Relaxed surfaces of Mn2FeTaO6 (R3)

Miller indices refer to the conventional cell with roughly a = 5.2 Å, c = 14.3 Å. A slab's termination, or an adsorbate's site, needn't be the most stable one. Unless it was free, the lattice is the bulk crystal's, which may come from another functional.

A (01-12) slab (3 Fe, 6 Mn, 18 O and 3 Ta atoms, net moment 15 μB), relaxed in r2SCAN+U with the first 10 atoms held:
30
Lattice="5.2289 0 0 0 5.6541 0 0 0 25.0328" pbc="T T F"
O 3.31 1.334 11.279
O 4.381 4.198 11.471
Mn 0 2.111 11.703
Fe 2.614 4.995 11.739
O 1.559 3.54 12.512
O 1.008 0.491 12.613
Ta 0 4.655 13.31
Mn 2.614 1.95 13.387
O 3.525 5.502 13.632
O 4.518 2.756 13.754
O 0.668 3.633 7.607
O 1.694 0.879 7.76
Mn 2.392 4.548 7.897
Fe 0.117 1.937 8.069
O 4.153 0.376 8.612
O 3.522 2.987 8.768
Ta 2.641 1.412 9.417
Mn 5.182 4.433 9.467
O 0.899 2.208 9.904
O 1.89 5.145 9.992
O 0.705 4.566 15.147
O 1.693 1.829 15.269
Mn 2.699 5.188 15.533
Fe 5.076 2.604 15.59
O 4.166 1.078 16.448
O 3.668 3.665 16.58
Ta 2.393 2.102 16.985
Mn 0.103 5.095 17.184
O 1.015 3.209 17.546
O 1.846 0.445 17.648

A (21-34) slab (7 Fe, 14 Mn, 42 O and 7 Ta atoms, net moment 35 μB), relaxed in r2SCAN+U with the first 28 atoms held:
70
Lattice="5.6541 0 0 -0.8184 12.9617 0 0 0 26.416" pbc="T T F"
O 2.266 5.929 11.243
Ta 4.655 0.373 11.522
O 0.304 8.177 11.502
Mn 4.368 6.808 11.584
Fe 4.995 3.41 11.799
Mn 4.529 9.912 11.77
O 2.909 8.561 11.909
O 0.961 10.733 12.084
O 2.756 0.684 12.3
O 3.752 11.711 12.561
O 5.502 1.557 12.788
O 3.54 3.805 13.047
Mn 1.95 2.436 13.129
Ta 1.419 8.963 13.066
Mn 2.111 5.541 13.315
Fe 1.759 12 13.344
O 0.491 4.19 13.453
O 4.198 6.362 13.628
O -0.48 9.274 13.844
O 1.334 7.34 14.106
O 2.266 10.147 14.332
Ta 4.655 4.592 14.611
O 0.304 12.395 14.591
Mn 4.368 11.027 14.673
Mn 5.347 1.169 14.859
Fe 4.995 7.629 14.888
O 2.909 12.78 14.998
O 1.78 1.99 15.173
O 3.741 11.004 7.412
O 4.489 1.205 7.694
O 4.141 7.77 7.966
O 0.228 4.15 8.394
Mn 4.682 5.898 8.518
Ta 3.747 9.488 8.481
Fe 3.865 12.622 8.484
Mn 4.347 2.864 8.567
O 3.079 4.478 8.846
O 0.968 6.547 9.061
O 2.105 9.375 9.377
Ta 1.439 4.709 9.756
O 4.935 10.087 9.769
O 2.546 12.549 9.935
Mn 1.085 11.119 10.078
O -0.451 12.931 10.159
Mn 2.073 1.288 10.331
Fe 1.691 7.654 10.35
O 4.143 2.113 10.563
O 5.197 5.099 10.848
O 1.301 3.09 10.884
O 4.64 2.946 15.509
O 2.77 4.91 15.476
O -0.093 5.806 15.852
Mn 1.98 6.697 16.078
Ta 2.268 0.301 16.202
O 3.614 7.938 16.233
Mn 2.19 9.935 16.416
O 0.788 8.432 16.625
O 4.139 10.399 16.639
Fe 2.425 3.321 16.672
O 0.373 0.657 17.109
O 1.355 11.624 17.152
O 3.316 1.383 17.339
Mn 5.008 2.328 17.549
O 0.818 3.54 17.661
Ta 4.899 8.678 17.696
O 3.86 3.769 17.932
Mn 5.234 5.218 17.932
Fe -0.574 11.711 17.888
O 4.87 7.064 18.587
O -0.462 10.013 18.925

A (2-1-13) slab (5 Fe, 10 Mn, 30 O and 5 Ta atoms, net moment 25 μB), relaxed in r2SCAN+U with the first 16 atoms held:
50
Lattice="5.6541 0 0 2.4178 8.728 0 0 0 26.0029" pbc="T T F"
O 3.752 0.34 10.967
O 4.684 3.53 11.052
Mn 1.132 2.819 11.671
Mn 6.946 5.907 12.038
O 3.379 5.247 12.618
O 4.356 8.398 12.8
Ta 3.836 0.504 12.888
O 2.722 2.254 12.921
O 5.327 1.715 13.072
Fe 4.177 3.542 13.152
O 6.17 4.369 13.261
O 7.102 7.56 13.346
Mn 3.55 6.848 13.965
Mn 1.292 1.208 14.332
O 3.379 0.548 14.912
O 4.356 3.699 15.094
Mn 4.811 6.351 7.816
O 6.693 5.951 8.039
O 2.692 2.477 8.138
O 5.208 0.502 8.221
O 5.95 2.982 8.431
O 4.682 8.257 8.463
Ta 1.278 1.206 8.553
Fe 1.704 4.278 8.563
O 3.66 5.027 8.705
Mn 4.296 2.201 9.306
Mn 6.942 7.628 9.301
O 1.181 1.187 10.415
O 1.927 4.367 10.531
Ta 3.805 5.174 10.617
O 2.757 6.981 10.639
O 5.332 6.401 10.715
Fe 4.302 8.141 10.912
Ta 6.172 4.529 15.182
O 5.106 6.299 15.283
O 2.052 5.733 15.352
Fe 6.594 7.562 15.391
O 2.967 8.386 15.477
O 1.32 2.829 15.579
Mn 3.72 1.938 16.626
Mn 3.506 5.035 16.709
O 5.798 4.529 17.265
O 6.869 7.705 17.328
Ta 3.077 8.514 17.349
O 2.175 0.849 17.545
Fe 1.165 2.817 17.561
O 5.383 1.488 17.775
O 2.851 3.5 17.758
O 3.773 6.848 18.023
Mn 5.707 6.359 18.065

A (01-11) slab (8 Fe, 16 Mn, 48 O and 8 Ta atoms, net moment 40 μB), relaxed in r2SCAN+U with the first 30 atoms held:
80
Lattice="5.2289 0 0 -2.6145 15.04 0 0 0 26.376" pbc="T T F"
O 0.695 6.535 11.137
O -1.606 11.527 11.202
Mn 2.614 7.394 11.35
Mn 0 13.135 11.579
O 1.904 14.008 11.729
O -1.056 8.982 11.768
O 1.767 3.885 12.034
Fe 0 4.725 12.09
Ta 2.614 10.263 12.255
O 0.911 11.165 12.351
O 0.695 1.067 12.576
O 3.622 6.06 12.642
Mn 2.614 1.926 12.789
Mn 0 7.667 13.019
O 4.173 3.515 13.208
O 1.904 8.54 13.168
O -0.848 13.457 13.473
Fe 2.614 14.297 13.529
Ta 2.614 4.795 13.695
O 0.911 5.697 13.79
O 3.31 10.639 14.016
O 3.622 0.592 14.081
Mn 0 11.498 14.228
Mn 0 2.2 14.458
O 1.904 3.072 14.608
O 1.559 13.087 14.647
O -0.848 7.99 14.912
Fe 2.614 8.829 14.968
Ta 0 14.367 15.134
O 0.911 0.229 15.23
O 1.438 10.41 7.328
O -1.238 12.539 7.71
O 4.338 5.04 7.874
Fe 2.593 5.832 7.985
Ta 0.034 11.278 8.171
O 1.176 7.213 8.285
O 3.458 2.435 8.493
Mn -0.172 3.366 8.64
Mn 2.373 9.029 8.605
O 1.329 4.585 8.909
O -0.919 9.892 8.984
O 1.71 14.783 9.207
Fe 2.78 0.837 9.281
Mn 2.766 12.982 9.319
Ta -0.018 6.188 9.35
O 3.588 7.161 9.412
O 0.854 1.98 9.619
O 0.857 11.978 9.703
Mn 2.584 3.528 10.168
O -1.02 14.508 10.229
O 4.417 4.49 10.387
O 1.731 9.329 10.596
Ta 0.021 0.581 10.79
Fe -0.011 10.194 10.787
O 3.515 1.545 10.991
O 3.282 5.168 15.47
O 1.02 10.135 15.559
Mn 0.001 6.096 15.688
Mn 2.59 11.758 15.864
O -0.736 12.723 16.112
O 4.29 2.606 16.235
O 1.584 7.616 16.184
Fe 2.464 3.466 16.409
Ta -0.027 8.823 16.779
O -1.672 9.906 16.767
O 0.921 14.776 16.828
O 0.999 4.679 17.076
Mn 0.28 0.192 17.348
Mn 2.669 6.23 17.315
O -0.803 7.195 17.412
O 1.575 2.15 17.552
Ta -0.214 3.256 17.807
O 1.76 12.194 17.83
Fe 0.182 13.125 17.765
O 3.577 4.377 18.149
Mn 2.31 10.365 18.291
O 0.682 9.365 18.413
O -0.975 14.328 18.617
Mn 2.776 0.913 18.652
O 4.578 1.709 18.858

A (11-20) slab (4 Fe, 8 Mn, 24 O and 4 Ta atoms, net moment 20 μB), relaxed in r2SCAN+U with the first 16 atoms held:
40
Lattice="5.6541 0 0 0.8184 7.6577 0 0 0 24.8073" pbc="T T F"
O 5.174 3.125 10.41
Mn 4.529 1.074 11.12
Ta 1.419 2.681 11.12
Fe 4.995 4.94 11.12
Mn 1.95 6.587 11.12
O 1.334 4.479 11.816
O 5.502 6.832 12.031
O 2.909 1.984 12.128
O 0.304 1.884 12.679
O 4.198 4.672 12.887
O 2.756 6.954 13.024
Fe 1.759 1.111 13.735
Mn 4.368 2.758 13.735
Mn 2.111 4.903 13.735
Ta 4.655 6.51 13.735
O 3.752 0.65 14.43
O 0.708 2.544 7.688
O 3.756 4.633 7.741
O 2.748 7.149 7.673
Mn 1.664 4.353 8.134
Fe 1.733 1.189 8.501
Mn 4.501 2.733 8.462
Ta 4.236 6.311 8.544
O 3.782 0.668 8.995
O 6.021 5.681 9.116
O 2.438 2.983 9.561
O 3.534 5.835 10.211
O 0.942 0.838 10.275
O 2.338 3.023 14.586
O 6.168 5.746 14.651
O 3.596 5.747 15.336
O 0.93 0.874 15.487
O 5.152 3.058 16.019
Ta 1.503 2.753 16.266
Mn 1.911 6.616 16.307
Fe 5.212 5.146 16.366
Mn 4.348 1.025 16.474
O 1.455 4.531 16.917
O 5.639 6.82 17.078
O 2.668 1.853 17.343
